Relaxed structures: amorphous Ge24Si16Se60

A learned potential made each cell by melting and quenching, and set its density. DFT then relaxed only the atoms.

A cell of the glass (Ge19Se48Si13), relaxed in r2SCAN-D3:
80
Lattice="13.3337 0 0 0 13.3337 0 0 0 13.3337" pbc="T T T"
Se 0.887 0.316 0.007
Se 0.485 5.853 0.012
Ge 9.954 7.047 0.377
Se 10.783 12.915 1.005
Si 10.986 1.811 1.305
Se 9.85 9.49 1.288
Se 3.009 10.828 1.318
Ge 12.302 7.133 1.462
Se 6.012 3.629 1.641
Ge 12.51 9.674 1.771
Si 4.75 1.767 1.906
Ge 13.115 12.448 1.935
Se 8.543 6.27 2.286
Se 12.755 2.395 2.679
Se 3.473 6.147 2.724
Se 6.543 9.578 2.695
Se 2.855 2.564 2.831
Se 9.304 2.405 2.899
Si 8.548 8.432 2.851
Si 4.42 4.219 3.199
Se 5.631 0.256 3.394
Se 12.824 6.031 3.573
Ge 8.707 0.003 3.929
Ge 3.812 8.246 3.997
Si 11.18 1.958 4.244
Se 12.813 9.787 4.202
Se 3.229 11.374 4.743
Se 11.062 13.117 4.798
Si 13.184 7.727 5.031
Se 9.065 8.791 5.039
Si 6.856 9.353 4.958
Se 5.302 3.946 5.342
Ge 5.711 1.592 5.375
Ge 8.67 3.9 5.786
Se 5.505 7.759 5.764
Se 1.969 7.807 5.995
Se 8.022 1.427 6.087
Se 11.234 3.303 6.09
Se 6.872 11.356 6.079
Ge 2.001 10.281 6.531
Si 4.648 11.712 6.47
Se 0.548 0.531 6.579
Se 11.762 6.968 6.722
Ge 13.102 11.485 6.961
Se 4.552 0.556 7.174
Ge 11.521 1.026 7.576
Se 2.406 3.36 7.649
Se 9.929 11.15 7.913
Se 3.827 10.405 8.108
Se 8.556 4.088 8.454
Ge 1.584 1.115 8.797
Se 8.306 8.092 8.831
Se 4.979 5.784 8.887
Ge 12.229 7.781 8.907
Ge 0.559 4.45 9.196
Si 3.725 3.933 9.442
Se 1.233 7.461 9.394
Ge 11.524 10.16 9.367
Se 0.135 11.472 9.424
Se 12.703 2.129 9.585
Si 6.584 4.41 9.713
Ge 9.066 6.118 9.749
Si 8.963 11.847 9.914
Se 5.445 2.503 10.032
Se 9.165 0.705 10.321
Se 6.872 11.148 10.257
Se 11.324 6.134 10.414
Se 2.22 4.099 11.09
Ge 7.912 9.048 11.118
Se 3.255 11.724 11.246
Se 10.236 10.475 11.373
Ge 11.396 0.675 11.534
Se 7.711 5.26 11.517
Ge 1.298 7.432 11.826
Se 3.604 7.993 12.156
Se 0.373 9.554 12.34
Si 2.628 9.988 12.56
Se 10.921 2.905 12.724
Se 4.752 0.689 13.268
Si 2.906 12.688 13.289

A cell of the glass (Ge19Se48Si13), relaxed in r2SCAN-D3:
80
Lattice="13.3337 0 0 0 13.3337 0 0 0 13.3337" pbc="T T T"
Se 1.131 2.95 0.004
Si 9.916 9.111 0.138
Ge 6.21 2.926 0.645
Si 7.931 7.002 0.608
Se 4.236 1.081 0.77
Se 1.969 11.417 0.772
Se 10.798 10.888 1.113
Se 10.077 7.212 1.401
Se 8.17 0.245 1.591
Si 10.021 1.591 1.643
Si 4.772 8.342 1.813
Se 6.26 6.655 2.206
Se 5.383 10.492 2.251
Se 9.519 3.624 2.566
Ge 3.019 10.5 2.689
Se 11.858 1.048 2.885
Se 12.932 4.797 2.943
Se 2.865 8.141 3.078
Se 3.379 4.771 3.206
Si 11.466 3.162 3.688
Ge 4.127 2.42 3.863
Si 1.451 4.169 4.146
Se 12.625 9.92 4.094
Se 1.585 1.878 4.234
Se 8.853 9.719 4.179
Se 2.486 11.901 4.505
Se 5.957 13.109 4.8
Si 10.753 10.4 5.221
Ge 0.615 10.985 5.819
Se 11.302 3.133 5.927
Ge 4.822 11.133 5.904
Se 10.564 12.59 5.896
Ge 12.106 5.487 6.095
Se 7.555 6.944 6.103
Si 8.354 9.053 6.314
Se 4.485 2.874 6.408
Se 1.347 4.828 6.363
Si 5.452 0.773 6.771
Ge 1.958 2.323 6.796
Ge 12.938 13.106 6.82
Se 10.54 9.192 7.223
Se 1.438 9.293 7.253
Se 7.273 10.707 7.423
Ge 8.198 3.348 7.678
Se 4.028 12.649 7.771
Se 7.239 1.079 8.13
Si 6.553 6.872 8.185
Se 4.662 8.073 8.341
Ge 10.006 11.611 8.297
Se 11.284 5.938 8.408
Se 6.226 4.745 8.981
Se 12.606 12.046 9.038
Ge 0.405 9.807 9.379
Se 9.657 2.654 9.553
Se 13.261 2.81 9.567
Ge 6.164 9.676 9.562
Si 11.353 4.107 9.707
Se 7.937 7.828 9.72
Se 3.318 1.407 10.615
Se 2.434 10.52 10.634
Se 2.085 5.814 10.807
Ge 12.811 7.626 10.805
Ge 6.202 6.19 11.115
Se 10.734 9.127 11.287
Se 8.807 11.925 11.281
Ge 0.513 4.165 11.397
Se 6.853 1.916 11.712
Ge 5.022 0.037 11.799
Se 11.651 4.989 11.879
Ge 11.242 11.596 12.067
Se 8.05 5.233 12.52
Ge 8.569 0.503 12.563
Si 3.227 2.47 12.583
Se 4.544 4.338 12.697
Si 2.124 9.654 12.678
Se 10.663 1.58 12.789
Se 4.075 8.275 12.881
Se 0.422 8.234 13.148
Se 7.631 9.106 13.109
Ge 2.368 6.228 13.283

A cell of the glass (Ge20Se49Si13), relaxed in r2SCAN-D3:
82
Lattice="13.4422 0 0 0 13.4422 0 0 0 13.4422" pbc="T T T"
Ge 9.436 10.662 0.245
Se 12.502 10.66 0.771
Ge 0.384 12.743 1.12
Se 4.926 8.235 1.199
Ge 12.179 1.41 1.294
Se 2.969 1.858 1.331
Se 11.673 6.578 1.267
Se 4.476 11.981 1.835
Si 6.946 3.814 2.168
Se 7.39 1.608 2.409
Ge 2.899 9.862 2.378
Se 1.622 5.724 2.703
Se 9.979 8.779 2.944
Si 11.885 10.045 2.896
Ge 3.188 0.189 2.989
Si 13.076 6.785 3.019
Se 5.068 4.48 3.28
Se 8.501 5.088 3.281
Se 7.5 11.467 3.397
Se 1.218 12.364 3.407
Se 0.187 8.888 3.795
Se 0.38 2.293 3.998
Si 9.306 10.489 4.328
Se 11.245 11.751 4.263
Si 0.738 4.506 4.415
Se 3.834 8.928 4.4
Si 6.742 5.054 4.732
Se 12.257 5.628 4.821
Se 3.949 1.101 5.038
Si 1.979 2.132 5.622
Ge 6.617 11.116 5.639
Ge 4.028 10.877 5.801
Se 6.329 6.923 5.962
Se 2.247 4.342 6.115
Se 7.099 3.557 6.447
Se 8.611 9.851 6.365
Se 7.218 13.325 6.507
Se 1.228 0.812 7.321
Se 11.761 3.306 7.422
Ge 1.008 8.88 7.393
Si 6.358 5.352 7.607
Se 11.86 8.569 7.614
Se 4.228 9.502 7.9
Si 13.344 2.148 8.587
Se 4.327 5.017 8.602
Se 0.882 11.131 8.602
Ge 6.471 12.917 8.658
Se 4.136 13.367 8.864
Ge 3.193 11.198 9.146
Ge 12.177 4.677 9.331
Ge 12.423 7.162 9.339
Se 7.587 5.911 9.478
Se 1.333 7.558 9.672
Se 6.909 10.764 9.674
Se 0.918 3.804 9.785
Se 12.443 0.644 10.066
Se 7.978 0.729 10.057
Si 5.506 5.731 10.404
Ge 9.311 8.845 10.595
Se 10.616 3.964 11.017
Se 4.644 7.8 10.95
Si 8.158 12.133 11.02
Ge 0.682 9.698 11.055
Se 4.463 2.353 11.208
Se 10.24 11.187 11.225
Se 11.433 7.671 11.43
Se 3.048 10.64 11.496
Si 11.81 2.134 11.699
Si 5.135 4.271 12.177
Ge 5.994 9.48 12.637
Ge 13.179 6.17 12.808
Se 8.291 8.429 12.91
Se 10.489 0.828 13.017
Ge 3.488 7.269 13.043
Se 0.017 2.757 13.117
Ge 4.76 1.002 13.198
Se 3.224 4.95 13.181
Se 7.314 12.175 13.157
Ge 2.912 12.712 13.305
Ge 7.411 1.381 13.4
Se 7.109 4.453 13.369
Se 1.323 8.154 13.37

A cell of the glass (Ge19Se48Si13), relaxed in r2SCAN-D3:
80
Lattice="13.3337 0 0 0 13.3337 0 0 0 13.3337" pbc="T T T"
Se 2.791 12.107 0.163
Ge 1.055 8.366 0.404
Se 5.262 1.309 0.519
Se 11.383 2.49 0.679
Se 7.84 3.953 0.773
Ge 0.723 10.876 0.936
Si 10.805 9.432 1.191
Se 8.698 0.207 1.4
Si 7.191 1.91 1.636
Se 12.215 7.748 1.55
Ge 3.186 1.861 2.018
Se 8.709 8.811 1.968
Se 0.609 4.427 2.071
Se 5.376 10.341 2.096
Se 4.347 4.052 2.532
Ge 3.51 11.703 2.511
Se 11.172 11.264 2.615
Si 2.433 5.047 3.213
Se 2.732 7.323 3.328
Se 1.559 10.689 3.31
Si 8.57 0.309 3.699
Ge 9.313 10.266 3.735
Se 4.255 0.207 3.794
Se 7.142 2.09 3.907
Se 10.645 0.71 4.516
Se 7.664 11.755 4.596
Se 8.306 5.699 4.707
Ge 12.576 9.536 4.951
Se 2.029 4.472 5.409
Ge 2.23 13.089 5.434
Ge 2.22 6.84 5.576
Se 10.083 9.176 5.755
Se 6.01 8.267 6.011
Ge 10.077 6.628 6.108
Se 3.536 11.065 6.213
Ge 12.46 5.457 6.316
Si 7.174 6.364 6.526
Se 13.014 11.488 6.45
Se 0.293 7.749 6.666
Si 10.306 1.071 6.77
Ge 4.161 7.219 7.03
Se 12.272 2.161 7.092
Se 5.294 4.969 7.1
Se 8.438 2.285 7.172
Se 3.379 1.126 7.295
Si 4.215 12.451 7.849
Se 8.718 6.527 8.157
Se 6.481 12.598 8.218
Se 9.959 12.669 8.232
Si 11.824 11.342 8.346
Se 12.385 5.501 8.76
Ge 11.368 3.379 8.954
Se 11.042 9.304 9.011
Se 3.266 8.007 9.052
Ge 8.847 3.423 9.319
Se 2.564 4.588 9.335
Si 4.79 4.551 9.441
Se 6.806 9.257 9.616
Se 3.61 11.582 9.926
Si 5.881 11.332 9.992
Ge 2.721 2.131 10.068
Se 5.361 2.515 10.247
Se 13.085 11.833 10.229
Si 5.105 8.04 10.4
Se 12.809 2.327 10.644
Se 6.062 5.97 10.685
Si 12.154 9.816 10.955
Se 9.096 1.584 11.313
Se 0.259 8.183 11.38
Se 10.386 5.153 11.864
Ge 11.413 0.635 12.026
Se 6.691 11.881 12.048
Ge 12.5 4.067 12.413
Se 10.438 10.286 12.428
Se 4.293 8.495 12.478
Se 2.355 2.796 12.649
Si 9.566 3.267 12.813
Ge 4.747 3.58 12.767
Ge 1.409 5.142 13.135
Ge 4.887 10.729 13.14

A cell of the glass (Ge19Se47Si12), relaxed in r2SCAN-D3:
78
Lattice="13.2252 0 0 0 13.2252 0 0 0 13.2252" pbc="T T T"
Ge 2.968 12.944 0.133
Se 6.837 10.219 0.179
Se 5.23 0.443 0.48
Ge 3.78 4.727 0.643
Se 7.731 3.888 0.825
Se 12.449 7.426 0.757
Ge 7.08 6.183 1.144
Si 1.357 6.677 1.266
Se 13.141 1.226 1.539
Se 1.663 4.607 2.02
Se 8.728 7.563 2.07
Se 4.999 6.352 2.189
Ge 7.097 11.817 2.329
Ge 1.861 13.217 2.313
Se 12.376 10.998 2.622
Ge 12.802 8.725 2.734
Ge 10.479 5.875 2.81
Se 1.949 8.285 2.846
Se 3.412 1.693 3.126
Se 4.658 11.164 3.169
Si 12.256 1.622 3.546
Se 9.99 1.357 3.569
Se 8.196 10.281 3.945
Ge 1.159 11.466 4.048
Ge 4.546 -0.001 4.327
Se 12.396 3.712 4.422
Se 11.626 7.566 4.463
Se 6.804 0.553 4.793
Se 8.892 4.9 4.756
Si 10.26 3.108 5.018
Se 13.184 0.251 5.236
Ge 0.823 6.561 5.229
Se 5.575 7.601 5.525
Ge 4.26 9.625 5.507
Si 7.55 11.697 5.551
Se 2.502 3.493 5.688
Si 1.789 1.419 6.243
Se 3.375 13.011 6.417
Se 1.592 8.413 6.607
Se 9.546 12.086 6.624
Se 8.999 8.13 6.929
Se 6.012 10.912 7.056
Se 10.482 2.585 7.249
Se 12.825 5.401 7.43
Ge 9.198 5.495 7.363
Si 1.489 4.105 7.672
Se 6.79 4.875 7.653
Ge 6.473 8.328 7.667
Si 9.354 0.695 7.939
Se 0.918 1.927 8.331
Se 11.985 9.941 8.343
Se 7.19 1.13 8.422
Ge 1.025 7.162 8.622
Si 10.114 8.846 8.812
Se 2.782 5.388 8.944
Si 7.233 3.3 9.21
Se 1.942 11.717 9.22
Se 10.884 0.267 9.598
Ge 3.202 0.677 9.733
Se 8.431 10.135 9.923
Se 3.937 8.603 10.057
Se 10.772 7.293 10.339
Ge 12.87 8.79 10.376
Se 5.28 12.049 10.369
Se 9.042 3.869 10.502
Si 3.393 10.708 10.562
Se 5.589 3.272 10.818
Ge 9.694 11.959 10.958
Se 2.007 1.205 11.854
Si 7.281 4.369 11.873
Se 6.799 6.636 11.985
Se 8.199 0.229 12.05
Ge 9.273 8.955 12.195
Se 11.07 10.766 12.391
Si 6.347 12.196 12.405
Se 2.463 6.576 12.5
Ge 4.377 8.306 12.577
Se 2.659 10.605 12.742

A cell of the glass (Ge19Se48Si13), relaxed in r2SCAN-D3:
80
Lattice="13.3337 0 0 0 13.3337 0 0 0 13.3337" pbc="T T T"
Se 10.528 7.612 0.042
Se 10.125 0.984 0.206
Se 5.311 2.342 0.216
Si 10.935 12.205 0.283
Se 6.648 12.51 0.269
Si 9.61 9.598 0.446
Se 3.924 9.784 0.443
Se 11.653 4.587 0.6
Se 7.497 8.877 1.106
Ge 3.78 4.157 1.244
Se 0.819 6.976 1.52
Ge 0.721 2.512 1.59
Ge 11.752 1.69 1.81
Se 2.34 0.81 1.979
Se 10.484 10.899 2.102
Si 0.685 12.543 2.124
Se 8.454 4.244 2.644
Ge 3.977 11.427 2.569
Ge 12.349 5.625 2.834
Se 1.541 10.65 2.944
Ge 9.996 2.692 3.21
Se 12.307 13.295 3.419
Se 0.775 3.911 3.453
Se 5.892 1.769 3.769
Se 5.622 9.941 3.962
Ge 4.802 7.304 4.092
Ge 10.414 8.646 4.682
Se 2.587 8.105 4.828
Ge 7.443 3.381 4.918
Se 9.385 1.599 5.078
Se 3.561 12.707 5.362
Se 8.685 7.308 5.624
Si 5.391 0.724 5.681
Se 12.783 8.134 5.786
Si 5.132 11.103 5.873
Se 1.375 4.975 6.273
Se 10.544 10.781 6.317
Se 5.202 6.423 6.377
Se 0.22 1.238 6.487
Se 6.869 12.478 6.469
Se 11.005 4.341 6.605
Si 3.595 7.938 6.818
Ge 13.134 3.447 7.131
Se 1.088 10.999 7.139
Se 4.818 2.372 7.173
Si 12.462 9.883 7.251
Ge 0.314 6.618 7.579
Se 4.668 9.837 7.677
Ge 9.3 7.672 7.894
Ge 11.25 6.083 8.235
Se 8.237 2.998 8.394
Se 2.17 7.63 8.638
Ge 9.61 10.123 8.63
Si 0.644 1.109 8.738
Si 6.115 2.355 9.057
Se 2.692 0.194 9.16
Se 7.554 6.533 9.268
Si 1.265 11.756 9.32
Se 11.914 9.34 9.361
Se 0.317 3.213 9.468
Se 12.649 12.877 9.766
Si 8.662 4.613 9.947
Se 4.867 3.99 10.079
Se 6.606 0.553 10.337
Se 10.838 5.061 10.355
Se 2.169 10.254 10.746
Se 6.559 9.461 10.916
Se 0.364 6.717 11.413
Ge 7.52 7.447 11.881
Se 9.829 11.041 12.001
Ge 4.953 0.163 12.107
Si 5.858 4.041 12.106
Se 8.133 4.009 12.092
Ge 2.661 11.755 12.603
Se 1.698 3.596 12.968
Ge 12.93 8.503 13.04
Se 4.982 5.849 13.148
Ge 6.143 10.3 13.087
Si 0.286 5.459 13.229
Se 13.219 12.433 13.273
